Relaxed structures from a DFT study of the ligand transfer F* + Ga(NMe2)3 → NMe2* + GaF(NMe2)2, which hands NMe2 to a top Hf atom (originally bonded to 6 F) on HfF4(100)

They can include metastable forms and reference structures, such as a clean host or a free molecule. Learned potentials proposed many of the starting structures, and made any amorphous part.

A slab (C6F128GaH18Hf32N3), relaxed in r2SCAN+rVV10 with the first 54 atoms held:
188
Lattice="12.5099 0 0 -3.1301 12.1119 0 0 0 30" pbc="T T F"
F 6.862 3.337 6
F -0.847 4.198 6.009
F -0.958 9.393 6
F 3.844 10.254 6.009
F 12.185 1.041 6.611
F 3.534 3.062 6.595
F 4.365 7.097 6.611
F 8.224 9.118 6.595
F 9.27 5.714 6.898
F 1.45 11.769 6.898
F 7.005 0.626 7.086
F -0.815 6.682 7.086
F 9.272 3.13 7.294
F 1.452 9.186 7.294
Hf 7.364 2.529 7.61
Hf 10.753 4.718 7.566
Hf -0.456 8.585 7.61
Hf 2.933 10.774 7.566
F 1.586 2.205 8.095
F 6.276 8.261 8.095
F 4.196 5.037 8.199
F 8.885 11.093 8.199
F 5.468 2.561 8.308
F 10.158 8.617 8.308
F 11.482 2.902 8.389
F 3.661 8.958 8.389
Hf -0.117 1.059 8.47
Hf 3.429 3.119 8.461
Hf 4.573 7.115 8.47
Hf 8.118 9.175 8.461
F 7.421 4.031 8.985
F -0.319 5.206 9.028
F -0.399 10.087 8.985
F 4.371 11.262 9.028
F 1.973 4.347 9.243
F 6.662 10.404 9.243
F 10.512 0.708 9.254
F 3.602 1.217 9.28
F 8.157 1.512 9.276
F 6.129 6.044 9.302
F 2.691 6.764 9.254
F 8.292 7.274 9.28
F 0.337 7.568 9.277
F -1.691 12.1 9.302
F 9.638 5.04 9.384
F 1.818 11.096 9.384
F 0.243 1.979 10.409
F 4.248 3.604 10.396
Hf 7.881 5.522 10.368
Hf 1.084 5.927 10.354
F 4.932 8.034 10.409
F 8.938 9.661 10.396
Hf 0.06 11.578 10.368
Hf 5.774 11.983 10.354
F 7.156 0.333 11.405
F 8.661 3.901 11.447
F 6.287 4.603 11.423
F 2.779 5.402 11.413
F -0.666 6.355 11.416
F -1.533 10.643 11.41
F 7.454 11.447 11.425
F 4.678 0.406 11.482
F 2.285 0.907 11.522
F 9.43 1.51 11.529
F 0.609 4.207 11.463
F 9.344 6.442 11.52
F 6.974 6.98 11.52
F 1.621 7.574 11.507
F 0.848 9.986 11.478
F 5.285 10.261 11.45
F -0.009 0.384 12.318
Hf 0.911 2.27 12.334
F 2.78 3.068 12.331
Hf 4.378 4.427 12.314
Hf 5.601 8.328 12.327
Hf 9.082 10.481 12.31
F 4.685 6.449 12.352
F 7.469 9.141 12.366
F 11.422 2.574 12.725
F 3.604 8.63 12.712
F 9.853 8.625 12.742
F 5.17 2.58 12.757
Hf 5.956 0.709 13.097
Hf 9.425 2.884 13.121
F 10.347 4.754 13.056
Hf 10.664 6.77 13.121
F -0.271 8.126 13.062
Hf 1.613 8.915 13.137
F 2.518 10.812 13.087
F 7.55 2.079 13.15
F 3.998 0.512 13.925
F 5.67 4.794 13.943
F 5.584 9.665 13.931
F -2.118 10.823 13.926
F 4.505 11.841 13.876
F 9.771 0.995 14.024
F 1.572 1.201 14.006
F 0.907 3.595 13.96
F 8.08 4.254 13.96
F 3.15 4.841 13.96
F -0.231 5.777 13.986
F 8.749 6.607 14.039
F 1.882 7.029 14.006
F 6.297 7.28 14.037
F 0.276 10.214 14.047
F 7.877 10.962 13.981
F -1.681 7.543 15.046
Hf 6.116 11.331 15.036
F 6.049 1.361 15.057
F 10.119 3.24 15.053
Hf 1.442 5.241 15.116
Hf 7.149 5.709 15.09
F 2.379 9.256 15.055
Hf -0.644 11.762 15.084
F 6.986 9.739 16.048
F 8.331 0.819 16.095
F 6.756 3.854 16.096
F 4.516 10.538 16.131
F 2.229 3.689 16.238
F -0.213 4.404 16.175
F 8.853 5.224 16.243
F 2.956 6.089 16.184
F 0.545 6.79 16.233
F -1.055 10.003 16.212
F 1.127 11.323 16.174
F -2.415 12.073 16.199
F 2.811 1.257 16.256
F 5.467 5.981 16.283
F 7.541 7.272 16.389
F 7.426 12.103 16.473
Hf 6.896 1.999 16.948
Hf 10.428 4.147 16.983
Hf -0.904 8.082 16.975
Hf 2.645 10.195 16.98
F 11.345 2.264 17.123
F 4.892 2.409 17.104
F 3.713 8.408 17.126
F 9.584 8.496 17.09
F 0.976 8.995 17.245
F 8.773 2.92 17.298
F 10.867 6.155 17.336
F 6.255 0.078 17.398
Hf 12.011 0.484 17.787
Hf 4.154 6.545 17.836
Hf 7.63 8.799 17.846
Hf 3.01 2.6 17.974
F 4.125 4.483 17.989
F 8.87 10.601 18.121
F 1.121 1.614 18.208
F 5.883 7.598 18.242
F 2.355 6.683 18.592
F 6.425 10.094 18.592
F 3.528 0.875 18.67
F 1.729 4.134 18.679
F 6.868 2.248 18.826
F -0.957 8.262 18.845
F 10.578 4.071 18.858
F 2.734 10.085 18.861
F 8.262 7.957 19.422
F 11.343 0.72 19.529
H 6.004 4.788 19.659
H 0.042 5.807 19.896
N 4.367 6.102 20
N 3.27 2.988 20.223
Ga 2.766 4.886 20.219
H 5.391 2.933 20.293
H 6.441 6.378 20.307
C 5.702 5.575 20.352
H 4.853 8.105 20.529
H 1.196 2.608 20.58
H 3.118 7.715 20.601
H 2.28 1.2 20.775
H 4.593 1.439 20.752
C 4.536 2.527 20.819
C 4.12 7.335 20.792
C 2.171 2.276 20.933
C 0.306 6.131 20.903
H 0.463 7.219 20.877
H 5.715 5.161 21.364
N 1.46 5.397 21.39
H -0.559 5.933 21.548
H 4.593 2.812 21.876
H 4.22 7.129 21.861
H 2.224 2.48 22.007
C 1.809 5.739 22.75
H 1.999 6.815 22.898
H 2.701 5.195 23.078
H 0.993 5.462 23.432

A slab (C6F128GaH18Hf32N3), relaxed in r2SCAN+rVV10 with the first 54 atoms held:
188
Lattice="12.5099 0 0 -3.1301 12.1119 0 0 0 30" pbc="T T F"
F 6.862 3.337 6
F -0.847 4.198 6.009
F -0.958 9.393 6
F 3.844 10.254 6.009
F 12.185 1.041 6.611
F 3.534 3.062 6.595
F 4.365 7.097 6.611
F 8.224 9.118 6.595
F 9.27 5.714 6.898
F 1.45 11.769 6.898
F 7.005 0.626 7.086
F -0.815 6.682 7.086
F 9.272 3.13 7.294
F 1.452 9.186 7.294
Hf 7.364 2.529 7.61
Hf 10.753 4.718 7.566
Hf -0.456 8.585 7.61
Hf 2.933 10.774 7.566
F 1.586 2.205 8.095
F 6.276 8.261 8.095
F 4.196 5.037 8.199
F 8.885 11.093 8.199
F 5.468 2.561 8.308
F 10.158 8.617 8.308
F 11.482 2.902 8.389
F 3.661 8.958 8.389
Hf -0.117 1.059 8.47
Hf 3.429 3.119 8.461
Hf 4.573 7.115 8.47
Hf 8.118 9.175 8.461
F 7.421 4.031 8.985
F -0.319 5.206 9.028
F -0.399 10.087 8.985
F 4.371 11.262 9.028
F 1.973 4.347 9.243
F 6.662 10.404 9.243
F 10.512 0.708 9.254
F 3.602 1.217 9.28
F 8.157 1.512 9.276
F 6.129 6.044 9.302
F 2.691 6.764 9.254
F 8.292 7.274 9.28
F 0.337 7.568 9.277
F -1.691 12.1 9.302
F 9.638 5.04 9.384
F 1.818 11.096 9.384
F 0.243 1.979 10.409
F 4.248 3.604 10.396
Hf 7.881 5.522 10.368
Hf 1.084 5.927 10.354
F 4.932 8.034 10.409
F 8.938 9.661 10.396
Hf 0.06 11.578 10.368
Hf 5.774 11.983 10.354
F 7.147 0.333 11.391
F 8.676 3.908 11.447
F 6.289 4.597 11.424
F 2.773 5.399 11.424
F -0.672 6.369 11.403
F -1.532 10.643 11.408
F 7.465 11.453 11.416
F 4.666 0.4 11.496
F 2.279 0.903 11.526
F 9.428 1.508 11.53
F 0.603 4.207 11.467
F 9.344 6.439 11.522
F 6.973 6.976 11.52
F 1.62 7.573 11.506
F 0.854 9.98 11.466
F 5.291 10.264 11.45
F -0.006 0.39 12.339
Hf 0.91 2.271 12.338
F 2.777 3.066 12.322
Hf 4.379 4.424 12.316
F 4.68 6.445 12.349
Hf 5.604 8.326 12.329
Hf 9.081 10.482 12.305
F 7.473 9.139 12.356
F 11.421 2.583 12.73
F 3.608 8.635 12.704
F 9.856 8.629 12.743
F 5.164 2.575 12.763
Hf 5.968 0.706 13.093
F 7.548 2.087 13.128
Hf 9.42 2.887 13.126
F 10.351 4.758 13.094
Hf 10.659 6.773 13.118
F -0.267 8.135 13.079
Hf 1.618 8.917 13.124
F 2.527 10.811 13.087
F 4.532 11.841 13.848
F 8.071 4.266 13.944
F 5.66 4.79 13.946
F -0.182 5.795 13.905
F 5.596 9.663 13.928
F -2.113 10.821 13.919
F 4.018 0.527 13.966
F 9.773 0.997 14.016
F 1.602 1.204 14.024
F 0.915 3.585 13.974
F 3.146 4.805 13.98
F 8.742 6.613 14.037
F 1.922 7.028 13.997
F 6.288 7.275 14.034
F 0.279 10.242 14.005
F 7.881 10.963 13.968
F 6.103 1.33 15.044
F 2.347 9.247 15.048
Hf 6.126 11.337 15.036
F 10.064 3.215 15.074
Hf 1.427 5.274 15.089
Hf 7.14 5.709 15.098
F -1.678 7.49 15.053
Hf -0.64 11.737 15.071
F 7.003 9.759 16.039
F 8.352 0.798 16.122
F 6.778 3.827 16.079
F -0.296 4.472 16.087
F 4.509 10.531 16.103
F 2.951 6.025 16.2
F 0.545 6.805 16.215
F -1.046 9.968 16.169
F 1.118 11.297 16.195
F -2.394 12.055 16.188
F 2.817 1.207 16.347
F 2.055 3.712 16.346
F 8.839 5.222 16.261
F 5.477 5.965 16.295
F 10.606 0.024 16.432
F 7.54 7.285 16.374
F 4.875 2.367 16.943
Hf 6.899 1.984 16.951
Hf 10.412 4.141 16.993
Hf -0.919 8.073 16.992
Hf 2.661 10.151 16.983
F 11.438 2.302 17.093
F 3.725 8.372 17.087
F 9.576 8.51 17.066
F 8.775 2.893 17.346
F 0.97 8.984 17.267
F 6.251 0.061 17.402
F 10.857 6.157 17.376
Hf 12.031 0.499 17.788
Hf 7.618 8.807 17.841
Hf 3.049 2.631 17.87
F 4.164 4.429 17.94
Hf 4.149 6.506 17.893
F 8.873 10.619 18.124
F 5.879 7.616 18.22
F 1.202 1.533 18.251
F 2.378 6.719 18.58
F 6.416 10.117 18.563
F 6.723 2.33 18.8
F -0.999 8.321 18.85
F 10.613 4.049 18.859
F 2.774 10.051 18.858
F 3.737 1.419 19.139
F 2.181 3.795 19.237
F 8.276 7.981 19.412
F 11.218 0.766 19.456
H 6.082 4.716 19.656
H 0.389 5.602 19.791
N 4.479 6.064 20.032
H 6.584 6.357 20.129
C 5.852 5.567 20.301
H 0.586 7.219 20.487
H 5.023 8.085 20.463
H 3.282 7.724 20.621
C 0.478 6.152 20.728
H 5.551 3.009 20.821
C 4.289 7.34 20.783
Ga 3.076 4.847 20.862
H 5.944 5.235 21.338
H -0.469 6.032 21.272
H 4.707 1.641 21.513
N 1.57 5.639 21.525
C 4.965 2.694 21.679
N 3.77 3.493 21.858
H 4.429 7.176 21.856
H 2.619 1.87 22.581
H 5.609 2.739 22.569
H 1.83 7.396 22.714
C 1.672 6.307 22.805
C 2.888 2.901 22.85
H 1.967 3.477 22.945
H 2.495 5.898 23.397
H 0.748 6.167 23.384
H 3.377 2.865 23.834

A slab (C6F128GaH18Hf32N3), relaxed in r2SCAN+rVV10 with the first 54 atoms held:
188
Lattice="12.5099 0 0 -3.1301 12.1119 0 0 0 30" pbc="T T F"
F 6.862 3.337 6
F -0.847 4.198 6.009
F -0.958 9.393 6
F 3.844 10.254 6.009
F 12.185 1.041 6.611
F 3.534 3.062 6.595
F 4.365 7.097 6.611
F 8.224 9.118 6.595
F 9.27 5.714 6.898
F 1.45 11.769 6.898
F 7.005 0.626 7.086
F -0.815 6.682 7.086
F 9.272 3.13 7.294
F 1.452 9.186 7.294
Hf 7.364 2.529 7.61
Hf 10.753 4.718 7.566
Hf -0.456 8.585 7.61
Hf 2.933 10.774 7.566
F 1.586 2.205 8.095
F 6.276 8.261 8.095
F 4.196 5.037 8.199
F 8.885 11.093 8.199
F 5.468 2.561 8.308
F 10.158 8.617 8.308
F 11.482 2.902 8.389
F 3.661 8.958 8.389
Hf -0.117 1.059 8.47
Hf 3.429 3.119 8.461
Hf 4.573 7.115 8.47
Hf 8.118 9.175 8.461
F 7.421 4.031 8.985
F -0.319 5.206 9.028
F -0.399 10.087 8.985
F 4.371 11.262 9.028
F 1.973 4.347 9.243
F 6.662 10.404 9.243
F 10.512 0.708 9.254
F 3.602 1.217 9.28
F 8.157 1.512 9.276
F 6.129 6.044 9.302
F 2.691 6.764 9.254
F 8.292 7.274 9.28
F 0.337 7.568 9.277
F -1.691 12.1 9.302
F 9.638 5.04 9.384
F 1.818 11.096 9.384
F 0.243 1.979 10.409
F 4.248 3.604 10.396
Hf 7.881 5.522 10.368
Hf 1.084 5.927 10.354
F 4.932 8.034 10.409
F 8.938 9.661 10.396
Hf 0.06 11.578 10.368
Hf 5.774 11.983 10.354
F 7.147 0.333 11.392
F 8.674 3.907 11.445
F 6.289 4.598 11.424
F 2.773 5.399 11.423
F -0.67 6.366 11.405
F -1.532 10.643 11.408
F 7.465 11.453 11.416
F 4.667 0.401 11.494
F 2.28 0.903 11.525
F 9.427 1.508 11.53
F 0.605 4.207 11.466
F 9.344 6.44 11.522
F 6.973 6.976 11.521
F 1.621 7.573 11.506
F 0.853 9.981 11.468
F 5.291 10.264 11.451
F -0.005 0.389 12.339
Hf 0.91 2.27 12.338
F 2.777 3.066 12.323
Hf 4.379 4.424 12.316
F 4.68 6.446 12.35
Hf 5.604 8.327 12.33
Hf 9.081 10.482 12.305
F 7.473 9.139 12.358
F 11.421 2.582 12.728
F 3.607 8.634 12.704
F 9.856 8.629 12.741
F 5.164 2.575 12.763
Hf 5.966 0.706 13.094
F 7.547 2.087 13.131
Hf 9.42 2.888 13.125
F 10.351 4.758 13.087
Hf 10.659 6.773 13.12
F -0.267 8.133 13.074
Hf 1.617 8.916 13.126
F 2.524 10.811 13.088
F 4.53 11.84 13.848
F 8.072 4.266 13.943
F 5.66 4.791 13.946
F -0.191 5.793 13.92
F 5.595 9.663 13.929
F -2.113 10.819 13.92
F 4.014 0.522 13.962
F 9.773 0.999 14.017
F 1.601 1.205 14.024
F 0.911 3.587 13.97
F 3.147 4.809 13.977
F 8.745 6.613 14.04
F 1.918 7.027 13.998
F 6.29 7.276 14.035
F 0.277 10.233 14.015
F 7.881 10.965 13.968
F 6.097 1.329 15.045
F 2.353 9.246 15.046
Hf 6.126 11.338 15.036
F 10.073 3.219 15.071
Hf 1.428 5.27 15.091
Hf 7.141 5.709 15.099
F -1.677 7.503 15.051
Hf -0.642 11.737 15.074
F 7.005 9.758 16.037
F 8.347 0.8 16.118
F 6.778 3.828 16.075
F -0.279 4.462 16.104
F 4.512 10.531 16.106
F 2.951 6.021 16.206
F 0.548 6.804 16.216
F -1.049 9.976 16.184
F 1.122 11.297 16.191
F -2.403 12.059 16.18
F 2.817 1.201 16.35
F 2.082 3.698 16.318
F 8.839 5.219 16.26
F 5.478 5.963 16.299
F 10.599 0.022 16.436
F 7.542 7.284 16.376
F 4.873 2.378 16.943
Hf 6.895 1.986 16.952
Hf 10.414 4.14 16.993
Hf -0.914 8.072 16.993
Hf 2.663 10.154 16.981
F 11.43 2.3 17.101
F 3.724 8.37 17.081
F 9.581 8.504 17.079
F 8.774 2.893 17.341
F 0.973 8.986 17.264
F 6.249 0.064 17.404
F 10.859 6.154 17.363
Hf 12.028 0.495 17.79
Hf 7.62 8.809 17.841
Hf 3.043 2.631 17.873
Hf 4.15 6.51 17.893
F 4.167 4.433 17.967
F 8.876 10.615 18.122
F 1.198 1.522 18.249
F 5.877 7.623 18.22
F 2.381 6.722 18.584
F 6.419 10.121 18.561
F 6.721 2.335 18.8
F 10.598 4.056 18.86
F -0.976 8.286 18.855
F 2.78 10.05 18.856
F 3.718 1.387 19.118
F 2.115 3.815 19.169
F 8.27 7.986 19.416
F 11.218 0.757 19.46
H 6.106 4.769 19.693
H 0.429 5.741 19.81
N 4.478 6.092 20.043
H 6.577 6.427 20.141
C 5.859 5.627 20.323
H 4.952 8.133 20.46
H 3.227 7.71 20.635
H 0.692 7.268 20.666
Ga 3.113 4.818 20.816
C 0.538 6.187 20.798
C 4.248 7.363 20.79
H 5.775 3.153 21.013
H 4.941 1.634 21.261
H -0.415 6.055 21.327
H 5.957 5.318 21.367
N 1.599 5.54 21.538
C 5.042 2.659 21.64
N 3.76 3.333 21.639
H 2.638 1.552 21.851
H 4.404 7.208 21.862
C 2.758 2.534 22.33
H 1.791 3.039 22.33
H 5.448 2.594 22.66
C 1.691 6.014 22.904
H 1.897 7.096 22.975
H 3.053 2.356 23.373
H 2.481 5.485 23.446
H 0.747 5.833 23.435

A slab (C2F127H6Hf32N), relaxed in r2SCAN+rVV10 with the first 54 atoms held:
168
Lattice="12.5099 0 0 -3.1301 12.1119 0 0 0 30" pbc="T T F"
F 6.862 3.337 6
F -0.847 4.198 6.009
F -0.958 9.393 6
F 3.844 10.254 6.009
F 12.185 1.041 6.611
F 3.534 3.062 6.595
F 4.365 7.097 6.611
F 8.224 9.118 6.595
F 9.27 5.714 6.898
F 1.45 11.769 6.898
F 7.005 0.626 7.086
F -0.815 6.682 7.086
F 9.272 3.13 7.294
F 1.452 9.186 7.294
Hf 7.364 2.529 7.61
Hf 10.753 4.718 7.566
Hf -0.456 8.585 7.61
Hf 2.933 10.774 7.566
F 1.586 2.205 8.095
F 6.276 8.261 8.095
F 4.196 5.037 8.199
F 8.885 11.093 8.199
F 5.468 2.561 8.308
F 10.158 8.617 8.308
F 11.482 2.902 8.389
F 3.661 8.958 8.389
Hf -0.117 1.059 8.47
Hf 3.429 3.119 8.461
Hf 4.573 7.115 8.47
Hf 8.118 9.175 8.461
F 7.421 4.031 8.985
F -0.319 5.206 9.028
F -0.399 10.087 8.985
F 4.371 11.262 9.028
F 1.973 4.347 9.243
F 6.662 10.404 9.243
F 10.512 0.708 9.254
F 3.602 1.217 9.28
F 8.157 1.512 9.276
F 6.129 6.044 9.302
F 2.691 6.764 9.254
F 8.292 7.274 9.28
F 0.337 7.568 9.277
F -1.691 12.1 9.302
F 9.638 5.04 9.384
F 1.818 11.096 9.384
F 0.243 1.979 10.409
F 4.248 3.604 10.396
Hf 7.881 5.522 10.368
Hf 1.084 5.927 10.354
F 4.932 8.034 10.409
F 8.938 9.661 10.396
Hf 0.06 11.578 10.368
Hf 5.774 11.983 10.354
F 7.154 0.317 11.407
F 6.285 4.601 11.414
F 2.777 5.398 11.418
F -0.664 6.361 11.41
F -1.534 10.656 11.411
F 7.469 11.458 11.415
F 4.665 0.395 11.498
F 2.289 0.924 11.52
F 9.432 1.51 11.523
F 8.659 3.91 11.461
F 0.611 4.202 11.453
F 9.353 6.447 11.503
F 6.978 6.98 11.518
F 1.622 7.566 11.518
F 0.84 9.971 11.466
F 5.3 10.262 11.456
F 0.005 0.39 12.345
Hf 0.915 2.272 12.335
Hf 4.385 4.428 12.313
F 4.689 6.447 12.344
Hf 5.606 8.327 12.334
Hf 9.077 10.484 12.309
F 2.785 3.083 12.37
F 7.474 9.141 12.365
F 5.17 2.572 12.739
F 11.424 2.57 12.711
F 3.606 8.632 12.71
F 9.859 8.629 12.728
Hf 5.961 0.709 13.108
F 7.553 2.067 13.12
Hf 9.43 2.873 13.127
F 10.342 4.752 13.062
Hf 10.651 6.768 13.112
F -0.266 8.12 13.085
Hf 1.611 8.922 13.126
F 2.508 10.812 13.071
F 0.893 3.615 13.935
F 5.694 4.767 13.925
F -0.222 5.783 13.947
F 5.597 9.66 13.943
F -2.115 10.817 13.922
F 4.489 11.826 13.905
F 4.004 0.517 13.973
F 9.748 0.989 14.026
F 1.602 1.222 14.038
F 8.092 4.2 14.006
F 3.177 4.909 13.979
F 8.725 6.58 13.998
F 1.915 7.04 14.032
F 6.298 7.269 14.027
F 0.264 10.225 14.033
F 7.874 10.97 13.972
F 6.061 1.396 15.046
F 10.183 3.214 15.048
F -1.736 7.529 15.035
F 2.373 9.269 15.034
Hf 1.432 5.263 15.081
Hf 7.152 5.69 15.095
Hf 6.123 11.329 15.062
Hf -0.661 11.745 15.086
F 8.302 0.782 16.124
F 2.31 3.656 16.058
F 7.033 9.76 16.064
F 6.756 3.88 16.153
F -0.168 4.432 16.168
F 8.884 5.209 16.221
F 5.434 5.992 16.21
F 0.486 6.834 16.151
F -1.072 9.995 16.214
F 4.535 10.496 16.152
F 1.106 11.276 16.185
F -2.446 12.068 16.155
F 2.825 1.159 16.421
F 7.55 7.263 16.368
F 10.571 0.044 16.452
F 2.742 6.049 16.472
Hf 6.877 2 16.977
Hf 10.455 4.119 16.982
Hf -0.936 8.072 16.967
Hf 2.657 10.161 16.965
F 11.513 2.293 17.139
F 4.869 2.429 17.077
F 3.679 8.334 17.056
F 9.577 8.496 17.111
F 0.978 8.96 17.24
F 8.801 2.887 17.266
F 10.872 6.136 17.325
F 6.209 0.059 17.372
Hf 12.015 0.459 17.824
Hf 2.915 2.681 17.876
Hf 4.193 6.529 17.88
Hf 7.603 8.742 17.869
F 8.772 10.583 18.147
F 4.011 4.497 18.171
F 6.006 7.346 18.308
F 1.265 1.249 18.356
F 6.27 9.934 18.548
F 1.532 3.822 18.556
F 6.851 2.209 18.84
H 1.853 6.301 18.809
F -0.899 8.191 18.844
F 2.732 10.041 18.842
F 10.557 4.054 18.851
F 3.628 1.918 19.441
F 11.134 0.754 19.452
F 8.329 8.048 19.463
C 2.21 6.775 19.742
N 3.644 7.048 19.685
H 1.635 7.698 19.872
H 1.961 6.062 20.534
H 5.233 7.896 20.734
C 4.166 7.716 20.856
H 3.664 8.678 20.998
H 4.012 7.11 21.754
